Relaxed point defects in CuLiSe2Sr4F6 (P-4m2)

Each is one defect in a periodic cell, named by the atoms that it adds and removes. Nearby atoms may have rearranged, and its site needn't be the most stable one. Unless it was free, the lattice is the bulk crystal's, which may come from another functional.

Cu in place of one Se atom (Cu9F48Li8Se15Sr32, charge -3, atomic moments summing to 0.7 μB), loosely relaxed in r2SCAN:
112
Lattice="8.1682 8.1682 0 -8.1682 8.1682 0 0 0 14.6677" pbc="T T T"
Li -1.865 2.044 0.056
Li 1.862 2.045 0.054
Cu 0 0.08 0.389
Cu -0.004 4.011 0.397
Se -4.084 6.126 1.438
Se 4.084 6.126 1.438
Se -4.029 10.211 1.425
Se 4.027 10.211 1.425
Se 0 6.327 1.506
Se 0 10.212 1.476
Se 0 14.098 1.507
Cu 0 2.042 1.59
Sr -1.956 4.018 2.962
Sr 1.955 4.018 2.961
Sr -6.211 8.237 2.959
Sr -2.059 8.184 2.983
Sr 2.06 8.184 2.983
Sr 6.211 8.237 2.961
Sr -2.057 12.239 2.983
Sr 2.057 12.239 2.983
F -2.036 6.152 4.449
F 2.036 6.151 4.449
F -4.079 8.177 4.436
F 4.078 8.177 4.437
F -4.079 12.245 4.435
F 4.078 12.245 4.436
F -2.035 14.27 4.449
F 2.035 14.271 4.448
F 0.001 4.131 4.534
F 0 8.195 4.455
F -6.095 10.212 4.536
F -2.04 10.211 4.458
F 2.039 10.211 4.457
F 6.096 10.211 4.536
F 0 12.227 4.457
F 0.001 16.291 4.532
Sr -4.085 6.126 5.832
Sr 4.084 6.127 5.832
Sr 0 2.043 5.85
Sr 0 6.146 5.869
Sr -4.084 10.21 5.865
Sr 0 10.211 5.862
Sr 4.083 10.21 5.865
Sr 0 14.277 5.868
F -4.083 4.087 7.32
F 4.082 4.087 7.32
F -6.123 6.125 7.326
F -2.047 6.128 7.326
F 2.047 6.127 7.326
F 6.122 6.126 7.326
F -4.087 8.166 7.321
F -0.001 8.181 7.335
F 4.085 8.165 7.32
F -2.037 10.21 7.328
F 2.037 10.21 7.328
F -0.001 12.241 7.336
F 2.044 2.043 7.357
F 0 4.092 7.358
F 6.124 10.211 7.357
F -0.001 16.33 7.357
Sr -2.034 4.078 8.803
Sr 2.032 4.078 8.804
Sr -6.137 8.175 8.803
Sr -2.04 8.167 8.779
Sr 2.038 8.168 8.778
Sr 6.135 8.176 8.802
Sr -2.041 12.253 8.778
Sr 2.039 12.253 8.778
F -0.001 0.014 10.242
F -2.029 2.042 10.219
F 2.027 2.042 10.22
F -0.001 4.07 10.24
F -2.03 6.139 10.18
F 2.028 6.139 10.18
F -4.066 8.176 10.17
F -0.001 8.166 10.216
F 4.064 8.176 10.169
F -2.039 10.21 10.198
F 2.036 10.21 10.198
F -4.066 12.245 10.17
F 4.064 12.246 10.17
F -0.001 12.256 10.215
F -2.029 14.283 10.179
F 2.027 14.282 10.179
Sr -4.086 6.126 11.637
Sr 4.084 6.126 11.636
Sr -0.001 6.097 11.672
Sr -4.109 10.21 11.672
Sr -0.001 10.211 11.653
Sr 4.106 10.211 11.669
Sr -0.001 14.321 11.674
Sr -0.001 2.043 11.816
Se -2.133 4.13 13.079
Se 2.133 4.132 13.078
Se -6.037 8.12 13.078
Se 6.036 8.122 13.078
Se -2.024 8.177 13.157
Se 2.022 8.177 13.157
Se -2.025 12.244 13.157
Se 2.023 12.243 13.157
Cu 4.079 4.079 14.627
Cu -4.09 8.175 14.628
Cu -0.001 8.218 14.622
Cu 4.089 8.176 14.628
Li 2.023 10.21 14.65
Cu -0.001 12.206 14.623
Cu 4.088 12.246 14.628
Li -2.001 6.078 14.663
Li 2 6.08 14.662
Li -6.168 6.171 14.661
Li 6.167 6.174 14.662
Li -2.023 10.211 14.65

Cu in place of one Se atom (Cu9F48Li8Se15Sr32, charge -2, atomic moments summing to 0.4 μB), relaxed in r2SCAN:
112
Lattice="8.1682 8.1682 0 -8.1682 8.1682 0 0 0 14.6677" pbc="T T T"
Li -2.006 6.118 0.001
Li 2.005 6.116 0
Li -2.059 10.211 0.003
Li 2.058 10.21 0.002
Li -2.004 14.304 0
Li 2.004 14.304 0.001
Cu 0 0.114 0.241
Cu -0.003 3.975 0.244
Se -4.086 6.127 1.446
Se 4.084 6.126 1.442
Se -4.144 10.212 1.432
Se 4.142 10.212 1.432
Se -0.001 6.307 1.501
Se 0 10.211 1.477
Se -0.001 14.115 1.504
Cu -0.002 2.042 1.553
Sr -1.947 4.076 2.974
Sr 1.944 4.076 2.973
Sr -6.223 8.178 2.973
Sr -2.061 8.176 2.997
Sr 2.059 8.177 2.997
Sr 6.22 8.178 2.974
Sr -2.06 12.246 2.997
Sr 2.058 12.245 2.997
F -4.074 4.081 4.428
F 4.072 4.082 4.427
F -4.096 8.172 4.427
F 4.094 8.172 4.429
F -2.049 10.211 4.447
F 2.047 10.211 4.448
F 2.034 14.27 4.45
F -0.001 4.138 4.53
F -2.036 6.152 4.451
F 2.034 6.151 4.45
F -0.001 8.193 4.457
F -6.112 10.211 4.482
F 6.109 10.211 4.485
F -0.001 12.228 4.457
F -2.036 14.27 4.451
F -0.001 16.283 4.529
Sr -0.001 2.042 5.849
Sr -4.086 6.127 5.845
Sr 4.083 6.127 5.846
Sr -0.001 6.151 5.883
Sr -4.096 10.21 5.859
Sr -0.001 10.21 5.868
Sr 4.094 10.211 5.861
Sr -0.001 14.271 5.883
F -2.041 2.043 7.345
F 2.04 2.043 7.343
F -4.082 4.086 7.322
F 4.081 4.085 7.321
F -6.123 6.122 7.329
F -2.048 6.131 7.33
F 2.046 6.131 7.329
F 6.121 6.122 7.329
F -4.088 8.168 7.321
F 0 8.183 7.347
F 4.087 8.168 7.323
F -2.043 10.21 7.324
F 2.042 10.21 7.325
F 0 12.238 7.347
F 0 4.091 7.355
F -0.001 16.331 7.355
Sr -2.037 4.079 8.797
Sr 2.037 4.079 8.797
Sr -6.132 8.174 8.796
Sr -2.048 8.171 8.784
Sr 2.048 8.172 8.785
Sr 6.131 8.174 8.797
Sr -2.048 12.25 8.784
Sr 2.048 12.25 8.785
F 0 0.007 10.24
F -2.03 2.043 10.226
F 2.03 2.042 10.224
F 0 4.078 10.239
F -2.034 6.137 10.19
F 2.034 6.137 10.189
F -4.076 8.176 10.196
F 0 8.172 10.222
F 4.076 8.177 10.198
F -2.041 10.21 10.208
F 2.042 10.211 10.208
F -4.075 12.244 10.197
F 0 12.249 10.222
F 4.076 12.244 10.198
F -2.033 14.284 10.19
F 2.034 14.284 10.189
Sr -4.085 6.127 11.64
Sr 4.084 6.127 11.639
Sr 0.001 6.118 11.662
Sr -4.102 10.211 11.666
Sr 0.001 10.211 11.657
Sr 4.101 10.21 11.668
Sr 0.001 14.302 11.663
Sr 0.001 2.044 11.764
Se -2.083 4.142 13.125
Se 2.085 4.141 13.124
Se -6.084 8.112 13.124
Se 6.085 8.113 13.124
Se -2.038 8.186 13.172
Se 2.038 8.185 13.172
Se -2.037 12.235 13.172
Se 2.037 12.236 13.172
Li 1.842 2.044 14.649
Cu -4.067 4.089 14.63
Cu 4.066 4.088 14.629
Cu -4.104 8.167 14.631
Cu 0 8.218 14.63
Cu 4.103 8.167 14.63
Cu 0 12.204 14.632
Li -1.842 2.044 14.651

Cu in place of one Sr atom (Cu9F48Li8Se16Sr31, charge -1), relaxed in r2SCAN:
112
Lattice="8.1682 8.1682 0 -8.1682 8.1682 0 0 0 14.6677" pbc="T T T"
Cu 0.047 4.08 0.025
Cu 4.086 12.232 -0.001
Li 5.999 10.206 0.129
Se -0.004 2.042 1.513
Se -4.067 6.111 1.483
Se 0.012 6.119 1.479
Se 4.103 6.136 1.469
Se -4.071 10.21 1.479
Se -0.003 10.208 1.479
Se 4.031 10.207 1.524
Se 0.01 14.319 1.457
Sr -2.052 4.097 3.025
Sr 2.061 4.09 3.005
Sr -6.108 8.158 3.005
Sr -2.039 8.172 3.009
Sr 2.034 8.165 3.021
Sr 6.116 8.152 3.022
Sr -2.036 12.249 3.002
Sr 2.029 12.255 3.018
F 0.006 4.096 4.39
F -6.124 6.124 4.441
F -2.043 6.131 4.444
F 2.047 6.123 4.441
F -4.076 8.163 4.426
F -0.004 8.168 4.431
F 4.078 8.159 4.434
F -6.108 10.209 4.402
F -2.036 10.21 4.443
F 6.111 10.208 4.405
F -0.005 12.25 4.433
F -4.074 12.255 4.425
F 4.076 12.256 4.434
F -2.043 14.286 4.442
F 0.004 16.32 4.389
F 2.031 10.209 4.45
Sr 0.002 2.039 5.834
Sr -4.085 6.127 5.891
Sr 0.002 6.122 5.882
Sr 4.084 6.121 5.892
Sr -4.084 10.208 5.88
Sr -0.003 10.208 5.893
Sr 4.084 10.208 5.883
Sr 0 14.297 5.884
F -0.001 0.009 7.242
F -2.03 2.04 7.239
F 2.032 2.04 7.24
F -0.001 4.071 7.242
F -2.042 6.134 7.318
F 2.041 6.131 7.318
F -4.073 8.168 7.316
F 0 8.167 7.33
F 4.073 8.165 7.317
F -2.04 10.208 7.333
F 2.038 10.208 7.332
F -4.074 12.248 7.317
F -0.001 12.25 7.33
F 4.073 12.251 7.316
F -2.043 14.282 7.319
F 2.041 14.284 7.316
Sr -2.023 4.06 8.779
Sr 2.019 4.056 8.783
Sr -6.148 8.189 8.781
Sr -2.048 8.157 8.793
Sr 2.049 8.156 8.789
Sr 6.148 8.187 8.781
Sr -2.049 12.26 8.795
Sr 2.049 12.26 8.789
F -0.003 4.298 10.042
F -5.88 10.207 10.027
F 5.871 10.209 10.021
F 0 16.113 10.04
F -4.104 4.121 10.238
F 4.102 4.115 10.239
F -6.091 6.112 10.223
F -2.071 6.133 10.231
F 2.075 6.134 10.224
F 6.095 6.115 10.234
F -4.063 8.13 10.235
F 4.064 8.126 10.238
F 0.002 8.158 10.234
F -2.04 10.207 10.221
F 2.035 10.208 10.214
F 0.002 12.258 10.234
Sr -4.085 6.127 11.643
Sr 0.008 6.058 11.611
Sr 4.082 6.121 11.642
Sr -4.14 10.205 11.619
Sr -0.001 10.209 11.641
Sr 4.125 10.208 11.605
Sr 0.011 14.358 11.612
Cu -0.372 2.116 13.185
Se -2.03 4.036 13.21
Se 2.038 4.054 13.207
Se -6.095 8.168 13.206
Se -2.022 8.151 13.208
Se 2.06 8.166 13.206
Se 6.147 8.238 13.199
Se 2.058 12.247 13.209
Se -2.029 12.271 13.205
Cu 0.045 0.068 14.614
Cu 4.078 4.087 14.636
Cu -4.075 8.152 14.649
Li -6.108 6.13 14.656
Li -2.023 6.107 14.664
Li 2.056 6.115 14.653
Li 6.147 6.157 14.65
Cu 0.014 8.16 14.65
Cu 4.098 8.182 14.654
Li -6.105 10.197 14.652
Li -2.041 10.211 14.651
Li 2.034 10.207 14.659
Cu 0.009 12.267 14.653

Cu in place of one Sr atom (Cu9F48Li8Se16Sr31, charge -2, atomic moments summing to 0.5 μB), loosely relaxed in r2SCAN:
112
Lattice="8.1682 8.1682 0 -8.1682 8.1682 0 0 0 14.6677" pbc="T T T"
Li -6.097 6.111 0.007
Li -2.052 6.118 0.002
Li 2.074 6.14 0.006
Li 6.117 6.133 0.003
Cu -4.053 8.134 0
Cu 4.063 8.149 -0.001
Cu 0.005 8.157 0.002
Li 2.034 10.208 0.004
Li 6.094 10.205 0.049
Cu 0.007 12.266 0.003
Cu 4.067 12.261 -0.001
Se -4.072 6.111 1.533
Se 0.005 6.098 1.461
Se 4.093 6.136 1.534
Se -4.085 10.208 1.474
Se -0.004 10.207 1.499
Se 4.058 10.209 1.506
Se 0.006 14.319 1.461
Se -0.003 2.043 1.573
Sr -2.037 4.083 3.006
Sr 2.043 4.075 2.986
Sr -6.127 8.172 2.984
Sr -2.036 8.169 3
Sr 2.03 8.165 3.01
Sr 6.133 8.163 3.003
Sr -2.033 12.25 2.998
Sr 2.028 12.253 3.009
F 0.004 4.104 4.407
F -6.126 6.126 4.443
F -2.038 6.129 4.446
F 2.042 6.123 4.443
F -4.078 8.168 4.427
F -0.003 8.169 4.439
F 4.079 8.167 4.435
F -6.101 10.208 4.415
F -2.036 10.209 4.449
F 6.106 10.208 4.419
F -4.077 12.249 4.428
F -0.003 12.247 4.442
F 4.078 12.251 4.435
F -2.038 14.288 4.447
F 0.004 16.313 4.407
F 2.034 10.209 4.454
Sr 0.004 2.04 5.828
Sr -4.083 6.127 5.88
Sr 0.002 6.121 5.882
Sr 4.085 6.122 5.88
Sr -4.084 10.208 5.881
Sr -0.001 10.208 5.891
Sr 4.085 10.209 5.884
Sr 0.003 14.297 5.882
F 0.002 0.01 7.245
F -2.028 2.04 7.244
F 2.032 2.041 7.243
F 0.002 4.07 7.245
F -2.042 6.135 7.32
F 2.046 6.134 7.317
F -4.069 8.165 7.317
F 0.001 8.168 7.337
F 4.073 8.163 7.317
F -2.036 10.209 7.339
F 2.037 10.209 7.337
F 0.001 12.249 7.337
F -4.069 12.252 7.317
F 4.074 12.254 7.318
F -2.042 14.281 7.32
F 2.046 14.283 7.318
Sr -2.024 4.064 8.792
Sr 2.03 4.064 8.794
Sr -6.139 8.185 8.793
Sr -2.048 8.157 8.81
Sr 2.051 8.156 8.804
Sr 6.144 8.184 8.792
Sr -2.048 12.261 8.81
Sr 2.051 12.261 8.804
F 0.002 4.327 10.026
F -5.854 10.209 10.012
F 5.858 10.208 10.015
F 0.002 16.089 10.024
F -4.107 4.114 10.236
F 4.112 4.116 10.239
F -6.093 6.107 10.226
F -2.065 6.137 10.233
F 2.075 6.142 10.226
F 6.103 6.111 10.233
F -4.056 8.132 10.238
F 4.06 8.133 10.235
F 0.004 8.158 10.245
F -2.039 10.208 10.231
F 2.035 10.208 10.223
F 0.004 12.261 10.245
Sr 0.013 6.041 11.648
Sr -4.153 10.208 11.645
Sr 4.135 10.206 11.633
Sr 0.012 14.379 11.65
Sr -4.081 6.122 11.658
Sr 4.087 6.125 11.659
Sr -0.001 10.211 11.666
Cu -0.373 2.104 12.903
Se -2.108 4.098 13.213
Se 2.14 4.154 13.223
Se -6.021 8.092 13.221
Se 6.048 8.149 13.216
Se -2.009 8.167 13.211
Se 2.026 8.185 13.213
Se 2.032 12.23 13.213
Se -2.01 12.251 13.212
Cu 0.024 0.159 14.505
Li 1.951 2.042 14.54
Cu 0.033 3.981 14.569
Cu 4.115 4.116 14.666
Li -2.042 10.209 14.663

One Li vacancy (Cu16F96Li15Se32Sr64, charge -1), relaxed in r2SCAN:
223
Lattice="-16.3363 0 0 0 -16.3363 0 -8.1682 -8.1682 14.6677" pbc="T T T"
Cu -12.306 -16.281 -0.001
Li -10.223 -14.292 0.015
Li -2.033 -14.295 0.016
Cu -16.285 -12.305 -0.001
Cu -12.305 -12.303 -0.001
Li -10.222 -10.219 -0.001
Li -6.127 -10.212 -0.001
Li -2.033 -10.22 -0.001
Cu -16.334 -8.17 0.001
Cu -12.256 -8.169 0.001
Cu -8.172 -8.17 -0.001
Cu -4.082 -8.171 -0.001
Li -14.296 -6.125 0.004
Li -10.215 -6.125 -0.001
Li -6.127 -6.125 -0.001
Li -2.04 -6.126 -0.001
Cu -16.336 -4.081 0.003
Cu -12.258 -4.08 0.001
Cu -8.173 -4.08 -0.001
Cu -4.082 -4.081 -0.001
Li -10.224 -2.029 -0.001
Li -6.128 -2.038 -0.001
Li -2.034 -2.031 -0.001
Se -16.363 -14.294 1.482
Se -12.228 -14.291 1.481
Se -8.154 -14.291 1.476
Se -4.102 -14.294 1.477
Se -16.338 -10.202 1.471
Se -12.252 -10.2 1.472
Se -8.168 -10.208 1.477
Se -4.086 -10.209 1.476
Se -16.339 -6.126 1.479
Se -12.253 -6.124 1.479
Se -8.17 -6.125 1.475
Se -4.085 -6.126 1.475
Se -16.34 -2.048 1.472
Se -12.255 -2.047 1.471
Se -8.17 -2.041 1.475
Se -4.087 -2.042 1.476
Sr -14.295 -16.294 2.95
Sr -10.226 -16.316 3.004
Sr -6.127 -16.332 3.016
Sr -2.028 -16.317 3.005
Sr -14.294 -12.293 2.951
Sr -10.226 -12.27 3.005
Sr -6.126 -12.256 3.016
Sr -2.026 -12.272 3.004
Sr -14.294 -8.181 3.013
Sr -10.217 -8.174 3.015
Sr -6.126 -8.171 3.016
Sr -2.035 -8.175 3.015
Sr -14.295 -4.07 3.013
Sr -10.217 -4.076 3.015
Sr -6.126 -4.081 3.016
Sr -2.035 -4.077 3.015
F -18.377 -18.375 4.446
F -14.294 -18.365 4.434
F -10.21 -18.374 4.446
F -6.126 -18.377 4.447
F -16.332 -16.334 4.433
F -12.257 -16.333 4.432
F -8.168 -16.334 4.434
F -4.085 -16.335 4.435
F -14.293 -14.294 4.448
F -16.331 -12.255 4.433
F -12.257 -12.254 4.433
F -8.168 -12.254 4.435
F -4.083 -12.254 4.434
F -18.377 -10.214 4.445
F -14.293 -10.222 4.435
F -10.21 -10.213 4.446
F -6.125 -10.21 4.447
F -16.335 -8.168 4.442
F -12.253 -8.167 4.441
F -8.169 -8.168 4.436
F -4.082 -8.168 4.436
F -18.378 -6.126 4.447
F -14.293 -6.126 4.445
F -10.209 -6.126 4.447
F -6.125 -6.126 4.447
F -16.335 -4.085 4.441
F -12.253 -4.085 4.441
F -8.169 -4.084 4.436
F -4.083 -4.084 4.436
F -18.387 -14.294 4.469
F -10.2 -14.293 4.469
F -6.125 -14.294 4.454
Sr -16.331 -18.371 5.869
Sr -12.256 -18.37 5.869
Sr -8.17 -18.376 5.878
Sr -4.08 -18.376 5.877
Sr -16.332 -14.295 5.869
Sr -12.255 -14.294 5.869
Sr -8.168 -14.294 5.88
Sr -4.083 -14.295 5.88
Sr -16.331 -10.218 5.869
Sr -12.256 -10.218 5.869
Sr -8.17 -10.213 5.877
Sr -4.08 -10.213 5.877
Sr -16.335 -6.126 5.88
Sr -12.252 -6.126 5.88
Sr -8.168 -6.126 5.881
Sr -4.082 -6.127 5.881
F -18.377 -18.379 7.333
F -14.293 -18.378 7.331
F -10.21 -18.379 7.333
F -6.125 -18.378 7.327
F -16.337 -16.336 7.335
F -12.25 -16.336 7.334
F -8.167 -16.336 7.333
F -4.084 -16.337 7.333
F -18.378 -14.295 7.339
F -14.293 -14.295 7.335
F -10.208 -14.295 7.339
F -6.125 -14.295 7.333
F -16.337 -12.254 7.335
F -12.25 -12.254 7.335
F -8.167 -12.253 7.333
F -4.084 -12.254 7.333
F -18.377 -10.211 7.333
F -14.293 -10.212 7.332
F -10.21 -10.211 7.333
F -6.125 -10.212 7.327
F -16.337 -8.17 7.333
F -12.25 -8.17 7.333
F -8.167 -8.17 7.331
F -4.084 -8.17 7.332
F -18.378 -6.127 7.335
F -14.294 -6.127 7.333
F -10.209 -6.127 7.334
F -6.126 -6.127 7.331
F -16.337 -4.083 7.333
F -12.25 -4.083 7.333
F -8.167 -4.083 7.331
F -4.084 -4.083 7.331
Sr -18.386 -20.426 8.797
Sr -14.294 -20.422 8.785
Sr -10.202 -20.426 8.797
Sr -6.126 -20.425 8.797
Sr -18.381 -16.34 8.789
Sr -14.294 -16.338 8.784
Sr -10.207 -16.34 8.789
Sr -6.126 -16.338 8.786
Sr -18.381 -12.25 8.789
Sr -14.294 -12.252 8.785
Sr -10.208 -12.25 8.789
Sr -6.126 -12.253 8.786
Sr -18.386 -8.165 8.797
Sr -14.294 -8.169 8.786
Sr -10.203 -8.165 8.797
Sr -6.126 -8.166 8.797
F -20.423 -20.425 10.233
F -16.335 -20.422 10.225
F -12.253 -20.423 10.224
F -8.166 -20.426 10.233
F -18.382 -18.379 10.22
F -14.295 -18.379 10.218
F -10.207 -18.38 10.22
F -6.127 -18.369 10.197
F -20.422 -16.336 10.231
F -16.336 -16.338 10.23
F -12.252 -16.338 10.229
F -8.166 -16.337 10.231
F -18.38 -14.295 10.219
F -14.295 -14.295 10.218
F -10.21 -14.296 10.218
F -6.127 -14.295 10.212
F -20.423 -12.253 10.232
F -16.337 -12.251 10.23
F -12.252 -12.252 10.23
F -8.167 -12.253 10.231
F -18.383 -10.211 10.22
F -14.295 -10.212 10.219
F -10.208 -10.211 10.22
F -6.128 -10.221 10.198
F -20.424 -8.163 10.234
F -16.336 -8.167 10.225
F -12.253 -8.168 10.225
F -8.167 -8.164 10.233
F -18.392 -6.127 10.232
F -14.295 -6.127 10.221
F -10.198 -6.128 10.231
F -6.127 -6.127 10.218
Sr -16.339 -14.294 11.649
Sr -12.25 -14.295 11.649
Sr -20.464 -22.462 11.716
Sr -16.35 -22.463 11.653
Sr -12.239 -22.463 11.653
Sr -8.127 -22.463 11.716
Sr -20.44 -18.393 11.661
Sr -16.343 -18.385 11.651
Sr -12.246 -18.385 11.651
Sr -8.149 -18.394 11.662
Sr -20.425 -14.294 11.651
Sr -8.165 -14.295 11.65
Sr -20.442 -10.195 11.662
Sr -16.344 -10.204 11.651
Sr -12.247 -10.204 11.651
Sr -8.151 -10.195 11.661
Se -22.464 -20.393 13.185
Se -18.373 -20.417 13.194
Se -14.295 -20.418 13.187
Se -10.219 -20.42 13.195
Se -22.463 -16.318 13.19
Se -18.379 -16.334 13.19
Se -14.295 -16.335 13.19
Se -10.212 -16.335 13.19
Se -22.467 -12.267 13.19
Se -18.38 -12.251 13.19
Se -14.296 -12.251 13.19
Se -10.212 -12.252 13.19
Se -22.466 -8.194 13.186
Se -18.374 -8.165 13.195
Se -14.296 -8.168 13.187
Se -10.22 -8.169 13.195
Cu -24.456 -24.45 14.666
Cu -16.34 -24.499 14.664
Cu -12.252 -24.501 14.664
Li -14.296 -22.461 14.662
Cu -16.339 -20.421 14.664
Cu -12.251 -20.424 14.665
Li -22.463 -18.388 14.65
Li -22.466 -10.198 14.651
